Relaxed surfaces of LiAlO2 (I-42d)

Miller indices refer to the conventional cell with roughly a = 4.4 Å, c = 8.2 Å. A slab's termination, or an adsorbate's site, needn't be the most stable one. Unless it was free, the lattice is the bulk crystal's, which may come from another functional.

A (101) slab (6 Al, 6 Li and 12 O atoms), relaxed in r2SCAN+rVV10 with the first 8 atoms held:
24
Lattice="4.3814 0 0 -2.1907 4.7001 0 0 0 25.0445" pbc="T T F"
Li 2.191 2.658 10.906
O 0.915 1.228 11.391
Li 0 4.497 11.875
O -1.095 2.983 12.52
Al 0 1.637 12.845
O 3.467 0.207 13.329
Al 2.191 3.476 13.814
O 1.095 2.13 14.138
Li -2.064 4.45 7.191
O 1.002 3.328 7.527
Li 2.033 1.92 8.163
O 1.116 0.319 8.656
Al 0.05 3.66 8.923
O -0.901 2.228 9.411
Al -0.007 0.798 9.947
O 1.088 4.162 10.286
Li 2.189 0.591 14.729
O -1.28 3.898 15.265
Li -0.029 2.483 15.775
O 3.31 0.914 16.393
Al 2.194 4.242 16.767
O 1.304 2.812 17.153
Al 2.015 1.312 17.455
O 1.07 0.055 18.02

A (110) slab (8 Al, 8 Li and 16 O atoms), relaxed in r2SCAN+rVV10:
32
Lattice="5.1855 0 0 -1.4836 4.9688 0 0 0 25.159" pbc="T T F"
O 2.004 4.317 7.054
Li 1.779 2.525 7.179
O 0.058 1.733 7.324
Al 4.951 0.051 7.397
O -0.696 4.248 8.564
Li 1.074 4.959 8.605
Al -0.726 2.496 8.704
O 2.794 1.945 8.837
O 0.19 1.983 10.131
Al 1.88 2.489 10.246
Li 0.027 0.017 10.303
O 1.901 4.251 10.373
O 2.635 1.77 11.673
Al 2.629 0.009 11.793
Li -0.715 2.495 11.812
O -0.537 4.461 11.94
O 2.055 4.461 13.219
Li 1.877 2.495 13.347
Al 0.037 0.009 13.366
O 0.043 1.77 13.486
O -0.691 4.251 14.786
Li 2.62 0.017 14.856
Al -0.712 2.489 14.913
O 2.783 1.983 15.028
O 0.201 1.945 16.322
Al 1.867 2.496 16.455
O 1.897 4.248 16.595
Li 3.666 4.959 16.554
Al 2.358 0.051 17.762
O 2.65 1.733 17.835
Li 4.372 2.525 17.98
O -0.589 4.317 18.105

A (111) slab (16 Al, 16 Li and 32 O atoms), relaxed in r2SCAN+rVV10 with the first 24 atoms held:
64
Lattice="6.1962 0 0 -3.0981 8.8749 0 0 0 25.4332" pbc="T T F"
O 2.97 4.286 10.659
Li -1.549 5.304 10.902
Al 1.549 5.304 10.902
O 4.519 1.886 11.145
O 1.677 1.796 11.385
Li 0 2.815 11.628
Al 3.098 2.815 11.628
O 3.226 8.272 11.871
O -0.128 8.182 12.111
Al 1.549 0.326 12.354
Li 4.647 0.326 12.354
O 1.421 5.782 12.597
O -1.421 5.693 12.836
Al 0 6.712 13.079
Li 3.098 6.712 13.079
O 3.226 3.293 13.323
O -0.128 3.204 13.562
Li 1.549 4.223 13.805
Al 4.647 4.223 13.805
O 1.421 0.804 14.048
O 4.775 0.715 14.288
Al 0 1.734 14.531
Li 3.098 1.734 14.531
O 0.128 7.19 14.774
Li 3.134 7.371 6.284
O -1.704 8.203 7.212
O 3.118 5.843 7.328
Li 3.142 3.922 7.655
O -0.219 5.429 7.765
Al -1.595 6.534 7.975
O 1.183 2.61 8.062
Li 1.479 6.183 8.132
Al 1.402 0.783 8.249
O 4.585 2.912 8.41
Al -0.13 3.82 8.478
O 2.967 0.654 9.078
O 6.005 0.434 9.191
Al 4.493 1.462 9.388
O -1.701 6.913 9.718
Li 1.715 2.862 9.788
O 1.624 6.805 9.968
O 0.277 4.23 10.239
Al 3.056 7.811 10.183
Li -0.058 7.875 10.16
O 2.886 7.09 15.09
Li -1.592 8.093 15.192
Al 1.497 8.176 15.355
O 4.517 4.754 15.491
O 1.692 4.506 15.944
Al 3.053 5.595 16.032
Li 0.086 5.515 16.054
O 0.138 2.236 16.21
O 3.158 2.17 16.223
Li 4.71 3.154 16.505
Al 1.657 2.951 16.806
O -1.442 8.472 17.146
O 1.334 8.742 17.091
Al 2.925 0.833 17.371
Li 0.179 0.822 17.539
O 3.251 6.146 17.697
Al -1.405 6.873 17.783
O 0.028 6.05 17.886
Li 1.57 6.951 18.078
O 1.859 1.962 18.285

A (112) slab (20 Al, 20 Li and 40 O atoms), relaxed in r2SCAN+rVV10 with the first 32 atoms held:
80
Lattice="8.0797 0 0 1.4237 7.9533 0 0 0 26.4819" pbc="T T F"
O 1.752 0.519 11.999
O 6.784 1.349 11.999
O 6.504 4.496 11.999
O 3.456 5.326 11.999
O 3.834 2.461 12.204
O 1.178 3.619 12.204
O 8.586 6.437 12.204
O 5.93 7.595 12.204
Al 3.328 0.851 12.722
Li 0.476 1.845 12.722
Li 5.704 2.839 12.722
Al 2.852 3.833 12.722
Al 8.08 4.827 12.722
Li 5.228 5.821 12.722
Li 2.376 6.816 12.722
Al 7.604 7.81 12.722
O 3.22 0.78 14.483
O 2.94 3.927 14.483
O 7.972 4.757 14.483
O 7.692 7.904 14.483
O 8.35 1.892 14.688
O 5.694 3.05 14.688
O 5.022 5.868 14.688
O 2.366 7.027 14.688
Al 7.844 0.282 15.207
Li 4.992 1.276 15.207
Li 2.14 2.27 15.207
Al 7.368 3.264 15.207
Al 4.516 4.258 15.207
Li 1.664 5.253 15.207
Li 6.892 6.247 15.207
Al 4.04 7.241 15.207
Li 4.242 7.511 6.619
O 3.79 1.183 7.054
O 2.796 6.561 7.143
O 3.078 3.884 7.208
O 8.387 4.711 7.247
O 5.76 6.536 7.338
Li 4.369 5.34 7.352
O 8.016 7.626 7.453
Al 1.972 5.148 7.666
Al 4.995 0.238 7.833
Al 7.369 5.998 7.778
Li 1.661 7.787 7.843
Li 7.794 3.138 7.888
Al 3.191 2.433 8.019
O 5.257 0.976 9.474
O 2.368 1.981 9.476
O 2.005 5.089 9.485
O 7.148 5.814 9.553
O 0.082 0.267 9.726
O 7.341 2.971 9.671
O 4.726 4.146 9.722
O 4.159 7.02 9.855
Al 1.755 0.449 10.228
Al 6.864 1.348 10.2
Li 1.202 3.469 10.228
Al 6.408 4.378 10.229
Al 3.575 5.417 10.227
Li 8.867 6.381 10.259
Li 5.961 7.248 10.324
Li 4.172 2.382 10.395
O 4.905 1.477 16.918
O 1.577 5.454 16.918
O 7.428 3.419 16.955
O 4.101 7.395 16.955
O 7.702 0.167 17.061
O 4.374 4.144 17.06
Li 6.677 1.729 17.421
O 1.984 2.714 17.366
Li 3.349 5.706 17.42
O 6.736 6.691 17.367
Al 4.182 0.049 17.693
Al 3.724 2.56 17.706
Al 0.854 4.025 17.693
Al 8.476 6.537 17.706
Li 1.615 0.843 17.877
Li 6.367 4.82 17.878
O 3.503 1.186 18.88
O 8.254 5.162 18.88
